Relaxed structures from a DFT study of Ru vacancy in Ru (P63/mmc)

They can include metastable forms and reference structures, such as a clean host or a free molecule. Learned potentials proposed many of the starting structures, and made any amorphous part.

A periodic cell (Ru215), relaxed in r2SCAN:
215
Lattice="12.1703 -7.0265 0 0 -14.0531 0 0 0 -17.0541" pbc="T T T"
Ru 9.481 -19.52 -15.988
Ru 8.108 -17.173 -15.988
Ru 10.827 -17.189 -15.988
Ru 9.478 -14.857 -15.988
Ru 1.346 -14.819 -15.988
Ru 4.06 -14.836 -15.988
Ru 6.762 -14.833 -15.988
Ru 2.689 -12.493 -15.988
Ru 5.383 -12.491 -15.988
Ru 8.114 -12.492 -15.988
Ru 10.817 -12.492 -15.988
Ru 1.343 -10.162 -15.988
Ru 6.762 -10.15 -15.988
Ru 4.062 -10.147 -15.988
Ru 9.479 -10.127 -15.988
Ru 0 -7.803 -15.988
Ru 2.692 -7.83 -15.988
Ru 5.409 -7.806 -15.988
Ru 8.11 -7.809 -15.988
Ru 10.824 -7.793 -15.988
Ru 1.353 -5.465 -15.988
Ru 4.057 -5.465 -15.988
Ru 6.787 -5.465 -15.988
Ru 0 -3.129 -15.988
Ru 2.691 -3.101 -15.988
Ru 5.408 -3.124 -15.988
Ru 10.85 -20.28 -13.865
Ru 9.472 -17.96 -13.868
Ru 2.708 -15.613 -13.857
Ru 5.412 -15.616 -13.855
Ru 8.115 -15.615 -13.855
Ru 10.821 -15.612 -13.857
Ru 1.32 -13.254 -13.865
Ru 4.057 -13.276 -13.857
Ru 6.757 -13.27 -13.86
Ru 9.466 -13.278 -13.86
Ru 0 -10.967 -13.865
Ru 2.698 -10.934 -13.868
Ru 5.408 -10.931 -13.855
Ru 8.118 -10.927 -13.86
Ru 10.818 -10.929 -13.855
Ru 1.349 -8.586 -13.857
Ru 4.055 -8.589 -13.855
Ru 6.758 -8.59 -13.855
Ru 9.462 -8.586 -13.857
Ru 2.704 -6.251 -13.86
Ru 0 -6.242 -13.855
Ru 5.414 -6.243 -13.86
Ru 8.113 -6.25 -13.857
Ru 1.352 -3.902 -13.855
Ru 4.052 -3.901 -13.86
Ru 6.763 -3.905 -13.855
Ru 0 -1.554 -13.868
Ru 8.116 -17.177 -11.729
Ru 10.824 -17.178 -11.733
Ru 1.353 -14.828 -11.733
Ru 4.057 -14.834 -11.728
Ru 6.762 -14.833 -11.724
Ru 9.466 -14.835 -11.725
Ru 0 -12.492 -11.732
Ru 2.7 -12.495 -11.733
Ru 5.408 -12.492 -11.725
Ru 8.114 -12.492 -11.726
Ru 10.817 -12.491 -11.724
Ru 1.347 -10.152 -11.733
Ru 4.055 -10.151 -11.729
Ru 6.761 -10.15 -11.724
Ru 9.467 -10.148 -11.725
Ru 0 -7.807 -11.728
Ru 2.704 -7.808 -11.725
Ru 5.408 -7.807 -11.724
Ru 8.113 -7.807 -11.728
Ru 10.817 -7.801 -11.733
Ru 1.353 -5.465 -11.724
Ru 4.057 -5.465 -11.726
Ru 6.763 -5.465 -11.725
Ru 9.471 -5.469 -11.733
Ru 0 -3.121 -11.729
Ru 2.704 -3.122 -11.725
Ru 5.409 -3.124 -11.724
Ru 9.468 -17.958 -9.605
Ru 5.409 -15.614 -9.593
Ru 8.115 -15.616 -9.594
Ru 10.818 -15.616 -9.594
Ru 1.352 -13.272 -9.597
Ru 4.056 -13.271 -9.594
Ru 6.761 -13.273 -9.593
Ru 9.467 -13.272 -9.593
Ru 0 -10.931 -9.597
Ru 2.702 -10.932 -9.605
Ru 5.407 -10.931 -9.594
Ru 8.113 -10.929 -9.593
Ru 10.818 -10.928 -9.594
Ru 1.353 -8.589 -9.594
Ru 4.055 -8.589 -9.594
Ru 6.761 -8.588 -9.593
Ru 9.467 -8.588 -9.594
Ru 0 -6.246 -9.593
Ru 2.704 -6.246 -9.593
Ru 5.409 -6.247 -9.593
Ru 8.115 -6.245 -9.594
Ru 10.818 -6.246 -9.597
Ru 1.352 -3.902 -9.594
Ru 4.057 -3.903 -9.593
Ru 6.763 -3.904 -9.594
Ru 0 -1.559 -9.605
Ru 2.703 -1.561 -9.594
Ru 8.117 -17.178 -7.461
Ru 10.82 -17.177 -7.461
Ru 1.352 -14.832 -7.461
Ru 4.056 -14.834 -7.461
Ru 6.762 -14.835 -7.461
Ru 9.467 -14.835 -7.461
Ru 0 -12.492 -7.461
Ru 2.703 -12.492 -7.461
Ru 5.407 -12.492 -7.461
Ru 8.114 -12.492 -7.461
Ru 10.819 -12.49 -7.461
Ru 1.351 -10.151 -7.461
Ru 4.053 -10.152 -7.461
Ru 6.76 -10.149 -7.461
Ru 9.466 -10.148 -7.461
Ru 0 -7.808 -7.461
Ru 2.703 -7.809 -7.461
Ru 5.408 -7.808 -7.461
Ru 8.114 -7.807 -7.461
Ru 10.818 -7.805 -7.461
Ru 1.352 -5.464 -7.461
Ru 4.057 -5.465 -7.461
Ru 6.763 -5.465 -7.461
Ru 9.468 -5.466 -7.461
Ru 0 -3.119 -7.461
Ru 2.704 -3.121 -7.461
Ru 5.41 -3.123 -7.461
Ru 9.468 -17.958 -5.318
Ru 5.409 -15.614 -5.33
Ru 8.115 -15.616 -5.328
Ru 10.818 -15.616 -5.328
Ru 1.352 -13.272 -5.326
Ru 4.056 -13.271 -5.328
Ru 6.761 -13.273 -5.33
Ru 9.467 -13.272 -5.33
Ru 0 -10.931 -5.326
Ru 2.702 -10.932 -5.318
Ru 5.407 -10.931 -5.328
Ru 8.113 -10.929 -5.33
Ru 10.818 -10.928 -5.328
Ru 1.353 -8.589 -5.328
Ru 4.055 -8.589 -5.328
Ru 6.761 -8.588 -5.33
Ru 9.467 -8.588 -5.328
Ru 0 -6.246 -5.33
Ru 2.704 -6.246 -5.33
Ru 5.409 -6.247 -5.33
Ru 8.115 -6.245 -5.328
Ru 10.818 -6.246 -5.326
Ru 1.352 -3.902 -5.328
Ru 4.057 -3.903 -5.33
Ru 6.763 -3.904 -5.328
Ru 0 -1.559 -5.318
Ru 2.703 -1.561 -5.328
Ru 8.116 -17.177 -3.193
Ru 10.824 -17.178 -3.189
Ru 1.353 -14.828 -3.189
Ru 4.057 -14.834 -3.194
Ru 6.762 -14.833 -3.198
Ru 9.466 -14.835 -3.197
Ru 0 -12.492 -3.19
Ru 2.7 -12.495 -3.189
Ru 5.408 -12.492 -3.197
Ru 8.114 -12.492 -3.196
Ru 10.817 -12.491 -3.198
Ru 1.347 -10.152 -3.189
Ru 4.055 -10.151 -3.193
Ru 6.761 -10.15 -3.198
Ru 9.467 -10.148 -3.197
Ru 0 -7.807 -3.194
Ru 2.704 -7.808 -3.197
Ru 5.408 -7.807 -3.198
Ru 8.113 -7.807 -3.194
Ru 10.817 -7.801 -3.189
Ru 1.353 -5.465 -3.198
Ru 4.057 -5.465 -3.196
Ru 6.763 -5.465 -3.197
Ru 9.471 -5.469 -3.189
Ru 0 -3.121 -3.193
Ru 2.704 -3.122 -3.197
Ru 5.409 -3.124 -3.198
Ru 10.85 -20.28 -1.057
Ru 9.472 -17.96 -1.054
Ru 2.708 -15.613 -1.065
Ru 5.412 -15.616 -1.067
Ru 8.115 -15.615 -1.068
Ru 10.821 -15.612 -1.065
Ru 1.32 -13.254 -1.057
Ru 4.057 -13.276 -1.065
Ru 6.757 -13.27 -1.063
Ru 9.466 -13.278 -1.063
Ru 0 -10.967 -1.057
Ru 2.698 -10.934 -1.054
Ru 5.408 -10.931 -1.068
Ru 8.118 -10.927 -1.063
Ru 10.818 -10.929 -1.068
Ru 1.349 -8.586 -1.065
Ru 4.055 -8.589 -1.068
Ru 6.758 -8.59 -1.067
Ru 9.462 -8.586 -1.065
Ru 2.704 -6.251 -1.063
Ru 0 -6.242 -1.067
Ru 5.414 -6.243 -1.063
Ru 8.113 -6.25 -1.065
Ru 1.352 -3.902 -1.068
Ru 4.052 -3.901 -1.063
Ru 6.763 -3.905 -1.068
Ru 0 -1.554 -1.054
